Relaxed surfaces of Ca2HfY2Si3O13 (P-1)

Miller indices refer to the conventional cell with roughly a = 9.2 Å, b = 6.7 Å, c = 9.1 Å, alpha = 89.2°, beta = 119.4°, gamma = 89.5°. A slab's termination, or an adsorbate's site, needn't be the most stable one. Unless it was free, the lattice is the bulk crystal's, which may come from another functional.

A (010) slab (8 Ca, 4 Hf, 52 O, 12 Si and 8 Y atoms), relaxed in r2SCAN+rVV10:
84
Lattice="9.1176 0 0 -4.5192 8.0319 0 0 0 28.7793" pbc="T T F"
Ca -0.07 5.505 7.942
O 1.865 6.975 7.95
O 0.349 3.006 8.089
O -2.429 6.243 8.25
O 2.871 2.279 8.947
O 6.155 1.51 8.964
Si 1.272 7.954 9.099
O 8.924 0.236 9.215
Si 1.56 3.164 9.202
O -0.285 7.53 9.26
Hf -1.007 2.066 9.44
O 5.017 4.49 9.438
Y 3.509 6.196 9.355
Y 2.095 0.186 9.505
O 1.723 4.745 9.502
Si -2.672 5.221 9.489
O -1.373 4.246 9.585
O 0.805 2.42 10.483
O 1.955 7.442 10.515
Ca 4.562 2.539 10.599
O -2.569 6.251 10.798
Ca 0.105 5.747 11.113
O 7.353 2.1 11.387
O 2.879 0.933 11.456
O 4.027 5.921 11.559
O 3.118 3.487 12.41
O -0.281 4.022 12.546
Y 7.181 0.039 12.628
Si -1.638 3.178 12.641
Si 3.145 5.077 12.639
Y 1.231 2.161 12.728
O 1.728 5.817 12.723
O 0.388 0.056 12.778
Si 3.63 0.397 12.801
O 5.127 1.002 12.758
O 6.161 4.104 12.772
Hf -3.291 6.288 12.81
O -1.064 6.813 12.875
O 7.668 2.12 13.888
O 2.827 1.103 14.025
O 4.077 5.415 13.952
Ca 4.714 2.942 14.308
Ca 0.249 5.577 14.472
O 0.886 3.105 14.827
O 2.137 7.416 14.754
O -2.705 6.399 14.892
O 6.028 1.707 15.904
Si 5.853 0.091 15.979
O -0.023 0.432 16.001
Hf -0.863 2.231 15.969
O -1.198 4.415 16.008
O -0.164 7.517 16.022
O 3.235 2.703 16.056
Si 1.819 3.443 16.14
Si -2.516 5.342 16.138
Y 3.733 6.359 16.051
Y 2.302 0.449 16.151
O 5.244 4.498 16.234
O 1.846 5.032 16.369
O 0.936 2.598 17.221
O 2.085 7.586 17.324
O -2.39 6.419 17.392
Ca 4.859 2.772 17.666
O 7.532 2.268 17.981
Ca 0.402 5.981 18.18
O 3.009 1.078 18.265
O 4.159 6.1 18.297
O 6.336 4.273 19.194
Y 7.387 0.302 19.274
Si -1.482 3.298 19.29
O 3.24 3.775 19.277
O -0.053 4.03 19.341
Hf -3.147 6.453 19.34
Y 1.455 2.324 19.424
O 5.249 0.99 19.519
O 0.559 0.252 19.564
Si 3.404 5.356 19.577
Si 3.692 0.565 19.681
O 2.092 6.241 19.833
O -1.191 7.01 19.815
O 7.392 2.277 20.529
O 4.614 5.514 20.69
O 3.099 1.544 20.83
Ca 5.034 3.014 20.837

A (010) slab (8 Ca, 4 Hf, 52 O, 12 Si and 8 Y atoms), relaxed in r2SCAN+rVV10:
84
Lattice="9.1176 0 0 -4.5192 8.0319 0 0 0 28.7901" pbc="T T F"
Ca 4.599 2.527 7.895
O 2.771 1.008 8.084
O 6.874 2.027 8.106
O 4.474 5.148 8.137
O 1.94 5.929 8.928
O -0.273 3.708 9
Si 3.198 4.964 9.148
Y 7.043 0.039 9.348
Si -1.692 3.013 9.281
O 2.913 3.38 9.286
O -1.389 6.633 9.344
O -4.326 7.832 9.252
Si 3.385 0.222 9.365
Y 1.101 1.941 9.417
O 4.911 0.768 9.495
Hf -3.4 6.101 9.609
O 6.242 4.005 9.772
O 7.726 1.92 10.514
Ca 0.274 5.373 10.608
O 3.944 5.364 10.583
O 2.575 0.817 10.664
Ca 4.578 2.863 11.114
O 2.024 7.264 11.343
O 0.788 2.94 11.457
O -2.946 6.318 11.662
O 5.954 1.58 12.498
Hf -0.979 2.14 12.629
O -1.247 4.351 12.553
O -0.278 7.415 12.584
Si 1.229 7.997 12.562
O -0.142 0.348 12.695
O 3.095 2.505 12.744
Y 3.652 6.249 12.688
Y 2.186 0.283 12.835
Si 1.708 3.308 12.762
Si -2.612 5.184 12.819
O 5.176 4.294 12.893
O 1.813 4.901 12.871
O 0.755 2.602 13.889
O 1.975 7.461 13.905
O -2.423 6.158 14.136
Ca 0.127 5.767 14.336
Ca 4.745 2.63 14.455
O 7.295 2.24 14.654
O 2.897 0.937 14.885
O 4.118 5.796 14.901
O 3.059 3.497 15.919
O -0.304 4.104 15.897
Y 7.205 0.083 15.955
Si -1.634 3.214 15.971
Si 3.164 5.09 16.028
O 1.778 5.893 16.046
O 0.416 0.018 16.095
Y 1.22 2.149 16.103
Si 3.644 0.4 16.228
O 5.15 0.983 16.206
O 6.119 4.046 16.237
Hf -3.266 6.258 16.162
O -1.082 6.818 16.292
O 7.819 2.08 17.128
O 4.084 5.458 17.334
O 2.848 1.133 17.447
Ca 0.294 5.534 17.676
O 2.297 7.581 18.126
O 0.928 3.034 18.207
Ca 4.598 3.024 18.182
O -2.854 6.478 18.276
O -1.37 4.393 19.018
Hf -0.846 2.297 19.181
O -0.038 7.629 19.295
Si 6.006 0.144 19.425
Y 2.348 0.327 19.442
O 6.261 1.764 19.446
Y 3.771 6.457 19.373
O 0.08 0.566 19.539
O 1.96 5.018 19.504
Si -2.554 5.384 19.509
Si 1.675 3.433 19.643
O 5.145 4.689 19.79
O 2.933 2.469 19.862
O 0.398 3.25 20.653
O -2.001 6.371 20.684
O 2.102 7.389 20.706
Ca 0.273 5.871 20.895

A (010) slab (12 Ca, 6 Hf, 78 O, 18 Si and 12 Y atoms), relaxed in r2SCAN+rVV10 with the first 50 atoms held:
126
Lattice="9.1176 0 0 -4.5192 8.0319 0 0 0 35.5151" pbc="T T F"
O 7.681 2.124 13.876
O 4.108 5.481 13.94
O 2.784 1.066 14.037
Ca 4.693 2.951 14.394
Ca 0.27 5.568 14.386
O 2.179 7.453 14.742
O 0.855 3.039 14.839
O -2.718 6.395 14.903
O 6.037 1.719 15.928
Si 5.88 0.1 15.967
O -0.011 0.47 16.046
Hf -0.884 2.245 16.011
O -1.16 4.453 16.015
Y 3.763 6.376 16.04
O -0.139 7.51 15.968
Y 2.3 0.402 16.148
O 3.197 2.663 16.093
Si 1.798 3.431 16.127
Si -2.523 5.328 16.144
O 5.27 4.436 16.197
O 1.884 5.034 16.216
O 0.848 2.755 17.27
O 2.097 7.582 17.308
O -2.397 6.344 17.439
Ca 4.832 2.779 17.748
Ca 0.223 5.863 17.767
O 7.452 2.298 18.076
O 2.957 1.06 18.207
O 4.207 5.887 18.246
O 3.171 3.608 19.299
O -0.215 4.206 19.318
Y 7.274 0.208 19.367
Si -1.54 3.314 19.371
Si 3.257 5.21 19.388
O 1.857 5.979 19.422
O 0.467 0.139 19.469
Si 3.694 0.51 19.548
O 5.194 1.131 19.548
Y 1.292 2.265 19.475
O 6.214 4.188 19.5
Hf -3.179 6.397 19.504
O -0.983 6.923 19.587
O 7.772 2.246 20.612
O 4.2 5.603 20.676
O 2.875 1.188 20.773
Ca 4.785 3.073 21.129
Ca 0.361 5.69 21.121
O 2.271 7.575 21.478
O 0.946 3.161 21.575
O -2.626 6.517 21.639
Ca -0.052 5.523 7.928
O 1.877 6.994 7.946
O 0.368 3.014 8.087
O -2.41 6.266 8.235
O 6.164 1.526 8.964
O 2.886 2.296 8.965
Si 1.284 7.971 9.098
O 8.938 0.253 9.218
Si 1.571 3.18 9.207
Y 3.524 6.209 9.347
O -0.271 7.539 9.263
Hf -0.997 2.084 9.436
O 5.035 4.5 9.408
Y 2.111 0.202 9.507
O 1.735 4.762 9.497
Si -2.658 5.237 9.466
O -1.355 4.265 9.566
O 0.808 2.446 10.489
O 1.972 7.458 10.512
Ca 4.577 2.57 10.624
O -2.558 6.258 10.783
Ca 0.115 5.759 11.091
O 7.341 2.131 11.38
O 2.887 0.95 11.463
O 4.054 5.88 11.534
O 3.115 3.493 12.478
O -0.283 4.042 12.547
Y 7.181 0.067 12.625
Si -1.642 3.193 12.647
Si 3.166 5.089 12.646
O 0.38 0.056 12.746
Y 1.219 2.155 12.735
O 1.752 5.839 12.699
Si 3.623 0.404 12.813
O 5.119 1.013 12.795
O 6.157 4.114 12.793
Hf -3.284 6.294 12.794
O -1.063 6.816 12.864
Si 5.95 0.205 22.702
O 6.117 1.826 22.651
Hf -0.779 2.348 22.721
O -1.102 4.527 22.723
O -0.064 7.628 22.72
O 0.076 0.553 22.769
O 3.303 2.802 22.816
Y 3.836 6.487 22.78
Y 2.393 0.542 22.89
Si 1.889 3.552 22.869
Si -2.421 5.449 22.868
O 5.338 4.6 22.968
O 1.94 5.149 23.037
O 1 2.761 23.981
O -2.287 6.511 24.135
O 2.168 7.691 24.052
Ca 4.94 2.882 24.424
O 7.612 2.384 24.732
Ca 0.478 6.071 24.891
O 3.083 1.183 25.003
O 4.247 6.196 25.026
O 6.41 4.376 25.949
Y 7.463 0.408 26.008
Si -1.405 3.405 26.049
O 3.32 3.88 26.018
O 0.02 4.141 26.108
Hf -3.066 6.558 26.079
Y 1.531 2.433 26.168
O 0.636 0.356 26.298
O 5.325 1.102 26.252
Si 3.484 5.462 26.308
Si 3.77 0.67 26.417
O 2.169 6.345 26.55
O -1.11 7.115 26.551
O 7.465 2.376 27.28
O 4.687 5.628 27.428
O 3.178 1.648 27.569
Ca 5.107 3.119 27.587

A (010) slab (12 Ca, 6 Hf, 78 O, 18 Si and 12 Y atoms), relaxed in r2SCAN+rVV10 with the first 50 atoms held:
126
Lattice="9.1176 0 0 -4.5192 8.0319 0 0 0 35.5258" pbc="T T F"
O 0.757 2.633 13.907
O 2.006 7.46 13.945
O -2.489 6.222 14.077
Ca 4.741 2.657 14.386
Ca 0.132 5.741 14.404
O 7.361 2.176 14.713
O 2.866 0.938 14.845
O 4.115 5.765 14.883
O 3.079 3.486 15.936
Y 7.183 0.086 16.005
Si -1.631 3.192 16.009
O -0.307 4.084 15.956
Si 3.166 5.089 16.026
O 0.376 0.018 16.107
Y 1.201 2.143 16.113
O 6.123 4.067 16.137
O 1.766 5.857 16.059
Hf -3.271 6.275 16.141
Si 3.603 0.388 16.185
O 5.103 1.009 16.185
O -1.074 6.801 16.225
O 7.681 2.124 17.25
O 4.108 5.481 17.313
O 2.784 1.066 17.411
Ca 4.693 2.951 17.767
Ca 0.27 5.568 17.759
O 2.179 7.453 18.115
O 0.855 3.039 18.212
O -2.718 6.395 18.276
Si 5.88 0.1 19.34
O 6.037 1.719 19.301
O -0.139 7.51 19.341
O -0.011 0.47 19.419
Hf -0.884 2.245 19.385
O -1.16 4.453 19.388
Y 3.763 6.376 19.413
Y 2.3 0.402 19.521
O 3.197 2.663 19.466
Si 1.798 3.431 19.5
Si -2.523 5.328 19.517
O 5.27 4.436 19.57
O 1.884 5.034 19.589
O 0.848 2.755 20.643
O 2.097 7.582 20.681
O -2.397 6.344 20.813
Ca 4.832 2.779 21.121
Ca 0.223 5.863 21.14
O 7.452 2.298 21.449
O 2.957 1.06 21.581
O 4.207 5.887 21.619
Ca 4.651 2.586 7.897
O 2.803 1.066 8.058
O 6.929 2.035 8.109
O 4.465 5.193 8.114
O 1.936 5.956 8.943
O -0.262 3.739 9.043
Si 3.206 5.004 9.148
O -4.294 7.881 9.243
Si 3.414 0.254 9.325
Si -1.679 3.032 9.294
O 2.941 3.418 9.302
O -1.371 6.67 9.29
Y 7.07 0.061 9.369
Y 1.135 1.979 9.405
O 4.941 0.794 9.469
Hf -3.381 6.134 9.57
O 6.222 4.017 9.719
O 7.689 1.955 10.548
O 2.621 0.846 10.639
Ca 0.281 5.424 10.634
O 3.965 5.434 10.565
Ca 4.595 2.848 11.095
O 2.031 7.292 11.37
O 0.786 2.921 11.468
O -2.874 6.315 11.599
O 5.951 1.585 12.551
O -1.244 4.347 12.601
O -0.259 7.404 12.62
Si 1.243 7.996 12.609
O -0.12 0.349 12.68
Hf -0.965 2.137 12.653
O 3.099 2.526 12.73
Y 3.66 6.257 12.692
Y 2.2 0.284 12.796
Si 1.706 3.32 12.762
O 5.18 4.314 12.84
Si -2.605 5.202 12.789
O 1.809 4.915 12.853
Y 7.283 0.204 22.73
Si -1.55 3.317 22.737
O 3.154 3.605 22.673
O -0.216 4.206 22.686
O 0.485 0.139 22.845
Y 1.304 2.263 22.834
Si 3.257 5.2 22.763
O 1.865 5.993 22.796
Si 3.721 0.523 22.916
O 5.223 1.115 22.906
O 6.207 4.173 22.925
Hf -3.19 6.383 22.873
O -0.988 6.935 22.975
O 7.837 2.205 23.927
O 4.178 5.599 24.057
O 2.932 1.228 24.156
Ca 0.369 5.672 24.431
Ca 4.682 3.095 24.892
O 2.342 7.674 24.887
O 0.998 3.086 24.961
O -2.725 6.565 24.978
O -1.258 4.503 25.807
Hf -0.773 2.386 25.955
Y 3.828 6.54 26.121
O 0.022 7.726 26.057
Si 6.068 0.233 26.201
Y 2.412 0.427 26.156
O 6.334 1.85 26.236
O 2.023 5.102 26.224
Si -2.475 5.488 26.232
O 0.139 0.639 26.283
Si 1.757 3.515 26.378
O 5.225 4.781 26.483
O 3.027 2.563 26.583
O 0.499 3.326 27.411
O -1.965 6.485 27.417
O 2.16 7.453 27.467
Ca 0.312 5.934 27.629
